Relaxed structures from a DFT study of Mg on Ti's site at the I2 stacking fault on (0001) in Ti (P63/mmc)

They can include metastable forms and reference structures, such as a clean host or a free molecule. Learned potentials proposed many of the starting structures, and made any amorphous part.

A guest at one site (MgTi119, net moment 0.2 μB), relaxed in r2SCAN:
120
Lattice="8.8077 -5.0851 0 0 10.1703 0 -1.468 -0.8475 23.2781" pbc="T T T"
Ti 5.865 -3.386 2.269
Ti 4.405 -0.852 2.275
Ti 1.46 -0.843 2.269
Ti 7.343 -0.845 2.274
Ti 0 1.686 2.269
Ti 2.943 1.699 2.268
Ti 5.867 1.696 2.274
Ti 1.465 4.241 2.275
Ti 4.403 4.233 2.274
Ti 7.347 4.242 2.269
Ti 0 6.772 2.269
Ti 2.94 6.781 2.274
Ti 4.395 -2.539 4.59
Ti 7.334 -2.54 4.582
Ti -0.001 -0.001 4.635
Ti 2.94 0.004 4.583
Ti 5.872 -0.001 4.59
Ti 1.473 2.544 4.583
Ti 4.411 2.547 4.59
Ti 7.34 2.538 4.582
Ti -0.001 5.075 4.59
Ti 2.935 5.086 4.59
Ti 5.868 5.088 4.582
Ti 1.467 7.622 4.582
Ti 5.858 -3.384 6.897
Ti 1.482 -0.857 6.865
Ti 7.336 -0.851 6.924
Ti 4.401 -0.845 6.923
Ti -0.001 1.712 6.865
Ti 2.947 1.702 6.897
Ti 5.874 1.694 6.923
Ti 1.469 4.234 6.923
Ti 4.404 4.24 6.923
Ti 7.323 4.228 6.867
Ti -0.001 6.765 6.897
Ti 2.931 6.779 6.924
Ti 4.402 -2.543 9.264
Ti 7.303 -2.497 9.259
Mg -0.001 -0.001 9.284
Ti 2.991 0.007 9.26
Ti 5.871 -0.001 9.262
Ti 4.403 2.542 9.265
Ti 7.317 2.489 9.259
Ti 1.502 2.587 9.26
Ti -0.001 5.083 9.264
Ti 2.935 5.085 9.262
Ti 5.814 5.092 9.259
Ti 1.489 7.573 9.259
Ti 2.955 -1.705 11.632
Ti 5.88 -1.703 11.608
Ti 4.394 0.846 11.608
Ti 7.344 0.859 11.608
Ti 0.001 3.411 11.632
Ti 2.929 3.383 11.608
Ti 5.854 3.38 11.632
Ti 1.465 5.943 11.608
Ti 4.416 5.931 11.608
Ti 7.302 -4.215 11.689
Ti 1.509 0.871 11.685
Ti 0.001 8.431 11.689
Ti 1.471 -0.847 13.946
Ti 0.002 1.697 13.946
Ti 7.337 4.236 13.946
Ti 5.861 -3.382 13.958
Ti 7.335 -0.851 13.957
Ti 4.405 -0.841 13.957
Ti 2.947 1.702 13.956
Ti 5.878 1.693 13.957
Ti 1.474 4.235 13.957
Ti 4.405 4.244 13.957
Ti 0.001 6.767 13.958
Ti 2.93 6.778 13.957
Ti 7.341 -4.238 16.295
Ti 2.936 -1.695 16.287
Ti 5.871 -1.692 16.286
Ti 1.47 0.848 16.294
Ti 4.406 0.849 16.286
Ti 7.339 0.844 16.285
Ti 0 3.39 16.287
Ti 2.939 3.392 16.286
Ti 5.874 3.392 16.289
Ti 1.47 5.931 16.286
Ti 4.401 5.934 16.285
Ti 0 8.476 16.295
Ti 5.871 -3.389 18.596
Ti 1.468 -0.847 18.596
Ti 4.404 -0.847 18.597
Ti 7.34 -0.849 18.598
Ti 0.001 1.695 18.596
Ti 2.936 1.695 18.598
Ti 5.872 1.695 18.596
Ti 1.468 4.237 18.597
Ti 4.405 4.238 18.596
Ti 7.34 4.238 18.599
Ti 0 6.779 18.596
Ti 2.935 6.781 18.598
Ti 7.339 -4.235 20.919
Ti 2.937 -1.692 20.919
Ti 5.87 -1.696 20.918
Ti 1.466 0.847 20.918
Ti 4.406 0.846 20.917
Ti 7.34 0.85 20.916
Ti 0.003 3.39 20.919
Ti 2.936 3.393 20.917
Ti 5.869 3.389 20.919
Ti 1.466 5.931 20.918
Ti 4.406 5.931 20.916
Ti 0.003 8.473 20.919
Ti 5.871 -3.39 23.235
Ti 1.469 -0.847 23.235
Ti 4.405 -0.848 23.236
Ti 7.34 -0.849 23.227
Ti 0.001 1.695 23.235
Ti 2.938 1.696 23.228
Ti 5.872 1.695 23.234
Ti 1.468 4.238 23.236
Ti 4.404 4.238 23.234
Ti 7.34 4.238 23.232
Ti 0 6.78 23.235
Ti 2.935 6.781 23.227

A guest at one site (MgTi119), relaxed in r2SCAN:
120
Lattice="8.8077 -5.0851 0 0 10.1703 0 -1.468 -0.8475 23.2781" pbc="T T T"
Ti 5.872 -3.39 2.267
Ti 7.346 -0.851 2.284
Ti 1.467 -0.847 2.264
Ti 4.404 -0.847 2.263
Ti 0 1.694 2.264
Ti 2.935 1.695 2.341
Ti 5.872 1.694 2.263
Ti 1.468 4.237 2.263
Ti 4.403 4.238 2.263
Ti 7.333 4.234 2.283
Ti 0 6.78 2.267
Ti 2.936 6.787 2.284
Ti 7.338 -2.557 4.581
Ti 4.416 -2.537 4.581
Ti -0.01 -0.006 4.57
Ti 2.935 -0.037 4.571
Ti 5.879 -0.005 4.57
Ti 7.34 2.527 4.581
Ti 1.435 2.56 4.571
Ti 4.435 2.56 4.571
Ti 0.011 5.093 4.581
Ti 2.935 5.094 4.57
Ti 5.859 5.093 4.581
Ti 1.454 7.634 4.581
Ti 5.871 -3.39 6.934
Ti 1.42 -0.86 6.923
Ti 4.45 -0.861 6.923
Ti 7.369 -0.865 6.928
Ti -0.035 1.659 6.923
Mg 2.935 1.694 6.931
Ti 5.904 1.659 6.923
Ti 7.308 4.22 6.928
Ti 1.48 4.284 6.923
Ti 4.389 4.284 6.923
Ti 0 6.78 6.934
Ti 2.935 6.814 6.928
Ti 7.344 -2.55 9.277
Ti 4.406 -2.537 9.277
Ti 2.936 -0.053 9.29
Ti -0.027 -0.016 9.279
Ti 5.896 -0.015 9.28
Ti 7.335 2.535 9.277
Ti 1.422 2.569 9.29
Ti 4.449 2.569 9.291
Ti 0.006 5.084 9.277
Ti 2.935 5.113 9.28
Ti 5.863 5.085 9.277
Ti 1.464 7.635 9.277
Ti 7.343 -4.232 11.625
Ti 2.937 -1.692 11.613
Ti 5.867 -1.695 11.623
Ti 1.469 0.848 11.6
Ti 4.403 0.848 11.603
Ti 7.337 0.853 11.625
Ti 0.003 3.389 11.613
Ti 2.936 3.389 11.603
Ti 5.871 3.389 11.61
Ti 1.465 5.928 11.623
Ti 4.408 5.928 11.625
Ti 0.007 8.475 11.625
Ti 2.933 1.694 13.944
Ti 5.873 -3.386 13.961
Ti 1.469 -0.842 13.955
Ti 4.408 -0.847 13.955
Ti 7.339 -0.85 13.959
Ti 0.006 1.693 13.955
Ti 5.871 1.699 13.955
Ti 1.47 4.241 13.955
Ti 4.407 4.235 13.955
Ti 7.337 4.236 13.958
Ti 0.004 6.779 13.961
Ti 2.933 6.78 13.959
Ti 7.342 -4.237 16.28
Ti 2.936 -1.695 16.28
Ti 5.872 -1.694 16.288
Ti 1.47 0.849 16.285
Ti 4.403 0.849 16.278
Ti 7.339 0.847 16.281
Ti 0 3.391 16.28
Ti 2.937 3.388 16.278
Ti 5.874 3.391 16.287
Ti 1.469 5.932 16.288
Ti 4.403 5.932 16.281
Ti 0.001 8.477 16.28
Ti 5.873 -3.397 18.596
Ti 1.469 -0.853 18.594
Ti 4.398 -0.843 18.593
Ti 7.347 -0.844 18.596
Ti -0.005 1.699 18.594
Ti 2.942 1.699 18.595
Ti 5.871 1.688 18.594
Ti 1.469 4.23 18.593
Ti 4.397 4.241 18.594
Ti 7.346 4.241 18.595
Ti -0.006 6.785 18.596
Ti 2.943 6.785 18.596
Ti 7.342 -4.236 20.92
Ti 2.935 -1.693 20.92
Ti 5.871 -1.695 20.906
Ti 1.468 0.848 20.911
Ti 4.403 0.849 20.92
Ti 7.34 0.848 20.921
Ti 0.001 3.388 20.92
Ti 2.936 3.389 20.92
Ti 5.873 3.391 20.906
Ti 1.468 5.932 20.906
Ti 4.404 5.932 20.921
Ti 0.002 8.476 20.92
Ti 5.873 -3.379 23.228
Ti 4.415 -0.854 23.226
Ti 7.33 -0.853 23.227
Ti 1.468 -0.83 23.233
Ti 0.015 1.687 23.233
Ti 2.921 1.687 23.234
Ti 5.871 1.706 23.228
Ti 4.413 4.232 23.228
Ti 7.328 4.231 23.226
Ti 1.468 4.251 23.226
Ti 0.01 6.775 23.228
Ti 2.926 6.775 23.227

A guest at one site (MgTi119), relaxed in r2SCAN:
120
Lattice="8.8077 -5.0851 0 0 10.1703 0 -1.468 -0.8475 23.2781" pbc="T T T"
Ti 0 0 0.016
Ti 5.865 -3.386 2.257
Ti 1.498 -0.865 2.254
Ti 7.331 -0.855 2.269
Ti 4.402 -0.836 2.269
Ti 0 1.729 2.254
Ti 2.943 1.699 2.258
Ti 5.883 1.691 2.269
Ti 1.477 4.23 2.269
Ti 4.405 4.249 2.269
Ti 7.31 4.22 2.254
Ti 0 6.772 2.257
Ti 2.925 6.776 2.269
Ti 4.385 -2.532 4.595
Ti 7.303 -2.535 4.591
Mg 0 0 4.604
Ti 2.959 0.027 4.592
Ti 5.871 0 4.592
Ti 1.503 2.549 4.592
Ti 7.351 2.508 4.591
Ti 4.422 2.553 4.596
Ti -0.001 5.063 4.595
Ti 2.935 5.085 4.592
Ti 5.847 5.112 4.591
Ti 1.456 7.593 4.591
Ti 5.87 -3.39 6.946
Ti 7.326 -0.855 6.936
Ti 4.403 -0.834 6.936
Ti 2.937 1.696 6.946
Ti 5.884 1.687 6.936
Ti 1.479 4.23 6.936
Ti 4.403 4.252 6.936
Ti -0.001 6.779 6.946
Ti 2.923 6.772 6.936
Ti 1.508 -0.871 6.951
Ti 0 1.741 6.951
Ti 7.299 4.214 6.951
Ti -0.001 0 9.193
Ti 4.399 -2.541 9.262
Ti 7.339 -2.543 9.281
Ti 2.936 0 9.28
Ti 5.87 -0.001 9.276
Ti 1.467 2.542 9.28
Ti 4.407 2.544 9.262
Ti 7.339 2.542 9.281
Ti -0.001 5.08 9.262
Ti 2.935 5.084 9.276
Ti 5.871 5.085 9.281
Ti 1.467 7.627 9.281
Ti 7.344 -4.241 11.611
Ti 2.943 -1.698 11.623
Ti 5.869 -1.695 11.618
Ti 1.465 0.846 11.611
Ti 7.343 0.844 11.618
Ti 4.405 0.853 11.619
Ti 0 3.398 11.623
Ti 2.941 3.389 11.619
Ti 5.867 3.388 11.625
Ti 1.467 5.93 11.618
Ti 4.402 5.938 11.618
Ti -0.001 8.481 11.611
Ti 5.876 -3.392 13.949
Ti 1.468 -0.846 13.949
Ti 0.001 1.694 13.949
Ti 0 6.784 13.949
Ti 4.406 -0.847 13.954
Ti 7.34 -0.846 13.956
Ti 2.933 1.694 13.951
Ti 5.872 1.695 13.953
Ti 1.469 4.239 13.954
Ti 4.404 4.238 13.953
Ti 7.342 4.239 13.952
Ti 2.937 6.78 13.956
Ti 7.341 -4.234 16.282
Ti 2.935 -1.69 16.282
Ti 5.869 -1.698 16.281
Ti 1.464 0.845 16.28
Ti 4.408 0.846 16.281
Ti 7.34 0.852 16.28
Ti 0.004 3.387 16.282
Ti 2.937 3.394 16.281
Ti 5.87 3.389 16.283
Ti 1.464 5.931 16.281
Ti 4.408 5.931 16.28
Ti 0.004 8.474 16.282
Ti 5.873 -3.391 18.595
Ti 1.467 -0.848 18.596
Ti 4.404 -0.847 18.595
Ti 7.34 -0.847 18.584
Ti -0.001 1.695 18.596
Ti 2.936 1.695 18.585
Ti 5.871 1.696 18.595
Ti 1.469 4.238 18.595
Ti 4.404 4.237 18.595
Ti 7.34 4.238 18.592
Ti 0 6.782 18.595
Ti 2.937 6.78 18.584
Ti 7.34 -4.252 20.917
Ti 2.936 -1.704 20.912
Ti 5.88 -1.691 20.911
Ti 7.339 0.836 20.909
Ti 1.478 0.853 20.909
Ti 4.396 0.852 20.912
Ti -0.008 3.395 20.912
Ti 2.936 3.381 20.912
Ti 5.884 3.397 20.917
Ti 1.476 5.937 20.911
Ti 4.394 5.938 20.909
Ti -0.012 8.482 20.917
Ti 5.871 -3.391 23.218
Ti 7.34 -0.853 23.236
Ti 1.468 -0.846 23.219
Ti 4.404 -0.848 23.222
Ti 0.002 1.695 23.219
Ti 2.941 1.698 23.236
Ti 5.873 1.694 23.219
Ti 1.468 4.238 23.222
Ti 4.404 4.239 23.219
Ti -0.001 6.78 23.218
Ti 2.931 6.783 23.236

A guest at one site (MgTi119), relaxed in r2SCAN:
120
Lattice="8.8077 -5.0851 0 0 10.1703 0 -1.468 -0.8475 23.2781" pbc="T T T"
Ti 5.871 -3.391 2.282
Ti 1.433 -0.853 2.282
Ti 4.438 -0.853 2.282
Ti 7.357 -0.858 2.276
Ti -0.022 1.668 2.282
Mg 2.935 1.695 2.273
Ti 5.893 1.668 2.282
Ti 7.322 4.227 2.276
Ti 1.48 4.27 2.282
Ti 4.391 4.269 2.282
Ti -0.001 6.78 2.282
Ti 2.935 6.8 2.276
Ti 4.407 -2.539 4.604
Ti 7.34 -2.549 4.604
Ti -0.011 -0.006 4.617
Ti 2.935 -0.032 4.62
Ti 5.882 -0.007 4.616
Ti 7.337 2.536 4.604
Ti 1.44 2.558 4.62
Ti 4.429 2.557 4.62
Ti 0.005 5.087 4.604
Ti 2.935 5.097 4.616
Ti 5.865 5.086 4.604
Ti 1.462 7.631 4.604
Ti 5.87 -3.391 6.933
Ti 7.343 -0.851 6.931
Ti 1.464 -0.848 6.936
Ti 4.406 -0.848 6.937
Ti -0.002 1.692 6.936
Ti 2.934 1.694 6.87
Ti 5.872 1.692 6.936
Ti 1.469 4.239 6.937
Ti 4.401 4.24 6.936
Ti 7.334 4.234 6.931
Ti -0.002 6.78 6.933
Ti 2.935 6.785 6.931
Ti 4.405 -2.545 9.27
Ti 7.334 -2.541 9.269
Ti -0.004 -0.002 9.274
Ti 2.934 0.005 9.265
Ti 5.877 -0.005 9.274
Ti 1.471 2.538 9.265
Ti 4.401 2.541 9.264
Ti 7.34 2.544 9.27
Ti -0.001 5.087 9.27
Ti 2.934 5.092 9.274
Ti 5.873 5.085 9.27
Ti 1.467 7.622 9.269
Ti 7.341 -4.238 11.613
Ti 2.936 -1.692 11.61
Ti 5.873 -1.694 11.621
Ti 1.47 0.849 11.616
Ti 4.404 0.849 11.608
Ti 7.341 0.848 11.614
Ti 0.003 3.389 11.61
Ti 2.937 3.39 11.608
Ti 5.871 3.39 11.617
Ti 1.469 5.933 11.621
Ti 4.405 5.934 11.614
Ti 0.001 8.476 11.613
Ti 4.397 -0.842 13.948
Ti 2.944 1.7 13.95
Ti 5.872 1.687 13.949
Ti 1.469 4.229 13.948
Ti 4.397 4.242 13.949
Ti 5.873 -3.398 13.952
Ti 1.469 -0.855 13.95
Ti 7.35 -0.843 13.951
Ti -0.005 1.7 13.95
Ti 7.348 4.242 13.95
Ti -0.006 6.786 13.952
Ti 2.945 6.786 13.951
Ti 7.342 -4.236 16.284
Ti 2.936 -1.694 16.283
Ti 5.872 -1.694 16.268
Ti 1.469 0.848 16.274
Ti 4.404 0.849 16.283
Ti 7.34 0.848 16.283
Ti 0.001 3.389 16.283
Ti 2.937 3.39 16.283
Ti 5.873 3.391 16.267
Ti 1.469 5.933 16.268
Ti 4.405 5.933 16.283
Ti 0.002 8.477 16.284
Ti 5.872 -3.377 18.588
Ti 4.417 -0.855 18.586
Ti 7.329 -0.853 18.588
Ti 1.468 -0.83 18.593
Ti 0.015 1.687 18.593
Ti 2.922 1.687 18.593
Ti 5.873 1.708 18.588
Ti 4.416 4.232 18.588
Ti 7.327 4.23 18.587
Ti 1.468 4.253 18.586
Ti 0.011 6.774 18.588
Ti 2.926 6.774 18.588
Ti 7.339 -4.239 20.9
Ti 2.937 -1.695 20.9
Ti 5.877 -1.698 20.925
Ti 4.405 0.846 20.9
Ti 7.34 0.848 20.905
Ti 0.001 3.391 20.9
Ti 2.935 3.392 20.9
Ti 5.866 3.387 20.924
Ti 1.468 5.939 20.925
Ti 4.404 5.933 20.905
Ti -0.002 8.475 20.9
Ti 1.468 0.847 20.98
Ti 2.95 -3.379 23.224
Ti 5.874 -3.408 23.225
Ti 1.467 -0.888 23.207
Ti 4.405 -0.849 23.213
Ti -0.035 1.714 23.207
Ti 2.969 1.714 23.207
Ti 5.869 1.677 23.225
Ti -1.452 4.244 23.224
Ti 1.468 4.24 23.213
Ti 4.387 4.244 23.225
Ti 7.337 4.236 23.213
Ti -0.014 6.791 23.225

A guest at one site (MgTi119), relaxed in r2SCAN:
120
Lattice="8.8077 -5.0851 0 0 10.1703 0 -1.468 -0.8475 23.2781" pbc="T T T"
Ti 5.868 -3.387 2.302
Ti 1.501 -0.866 2.307
Ti 7.329 -0.856 2.29
Ti 4.402 -0.834 2.29
Ti 0 1.733 2.307
Ti 2.941 1.698 2.301
Ti 5.885 1.69 2.29
Ti 1.479 4.229 2.29
Ti 7.307 4.219 2.307
Ti 4.406 4.252 2.29
Ti 0 6.775 2.302
Ti 2.923 6.775 2.29
Ti 0 0 4.534
Ti 4.398 -2.54 4.59
Ti 7.337 -2.543 4.61
Ti 2.937 0.002 4.61
Ti 5.871 0 4.606
Ti 1.47 2.542 4.61
Ti 4.409 2.546 4.59
Ti 7.34 2.539 4.61
Ti -0.001 5.078 4.59
Ti 2.935 5.085 4.606
Ti 5.869 5.087 4.61
Ti 1.467 7.625 4.61
Ti 5.859 -3.384 6.934
Ti 4.404 -0.86 6.932
Ti 1.455 -0.841 6.927
Ti 7.348 -0.841 6.932
Ti -0.001 1.68 6.927
Ti 2.947 1.701 6.933
Ti 5.86 1.699 6.932
Ti 1.458 4.244 6.932
Ti 4.401 4.225 6.932
Ti 7.351 4.244 6.927
Ti -0.001 6.766 6.934
Ti 2.946 6.784 6.932
Ti 4.405 -2.544 9.273
Ti 7.34 -2.544 9.262
Ti -0.001 -0.001 9.264
Ti 2.934 -0.001 9.261
Ti 5.871 -0.001 9.263
Ti 1.466 2.542 9.261
Ti 4.401 2.541 9.273
Ti 7.339 2.542 9.261
Ti -0.001 5.086 9.273
Ti 2.935 5.084 9.263
Ti 5.871 5.084 9.261
Ti 1.467 7.628 9.262
Ti 7.339 -4.236 11.611
Ti 2.935 -1.693 11.612
Ti 5.873 -1.694 11.612
Ti 1.468 0.848 11.609
Ti 4.405 0.845 11.612
Ti 7.338 0.851 11.611
Ti 0.002 3.388 11.612
Ti 2.934 3.393 11.612
Ti 5.873 3.391 11.613
Ti 1.469 5.933 11.612
Ti 4.406 5.93 11.611
Ti 0.001 8.473 11.611
Ti 5.874 -3.391 13.949
Ti 1.467 -0.847 13.948
Ti 4.405 -0.847 13.95
Ti 7.341 -0.846 13.943
Ti 0 1.694 13.948
Ti 2.936 1.695 13.943
Ti 5.872 1.696 13.949
Ti 1.469 4.238 13.95
Ti 4.405 4.237 13.949
Ti 7.34 4.238 13.947
Ti 0.001 6.783 13.949
Ti 2.938 6.78 13.943
Ti 7.34 -4.251 16.28
Ti 2.936 -1.703 16.274
Ti 5.879 -1.691 16.274
Ti 7.34 0.837 16.272
Ti 1.477 0.853 16.272
Ti 4.397 0.852 16.275
Ti -0.006 3.394 16.274
Ti 2.936 3.382 16.275
Ti 5.884 3.397 16.28
Ti 1.475 5.937 16.274
Ti 4.395 5.938 16.272
Ti -0.011 8.483 16.28
Ti 5.871 -3.391 18.578
Ti 7.34 -0.853 18.596
Ti 1.469 -0.846 18.579
Ti 4.404 -0.847 18.583
Ti 0.002 1.695 18.579
Ti 2.941 1.698 18.597
Ti 5.873 1.694 18.579
Ti 1.468 4.238 18.583
Ti 4.404 4.239 18.579
Ti -0.001 6.78 18.578
Ti 2.931 6.783 18.596
Ti 7.341 4.238 18.655
Ti 7.34 -4.202 20.894
Ti 2.934 -1.683 20.908
Ti 5.862 -1.703 20.907
Ti 4.416 0.843 20.908
Ti 7.34 0.841 20.896
Ti 1.474 0.851 20.896
Ti 0.01 3.382 20.908
Ti 2.938 3.403 20.908
Ti 5.842 3.373 20.894
Ti 1.456 5.928 20.907
Ti 4.399 5.936 20.896
Ti 0.03 8.458 20.894
Ti 5.839 -3.385 23.233
Ti 7.34 -0.867 23.235
Ti 1.489 -0.821 23.234
Ti 4.404 -0.847 23.234
Ti 0.034 1.7 23.234
Ti 2.953 1.705 23.235
Ti 5.885 1.664 23.233
Ti 1.468 4.238 23.234
Mg 7.34 4.238 23.24
Ti 4.383 4.264 23.233
Ti -0.012 6.749 23.233
Ti 2.919 6.79 23.235
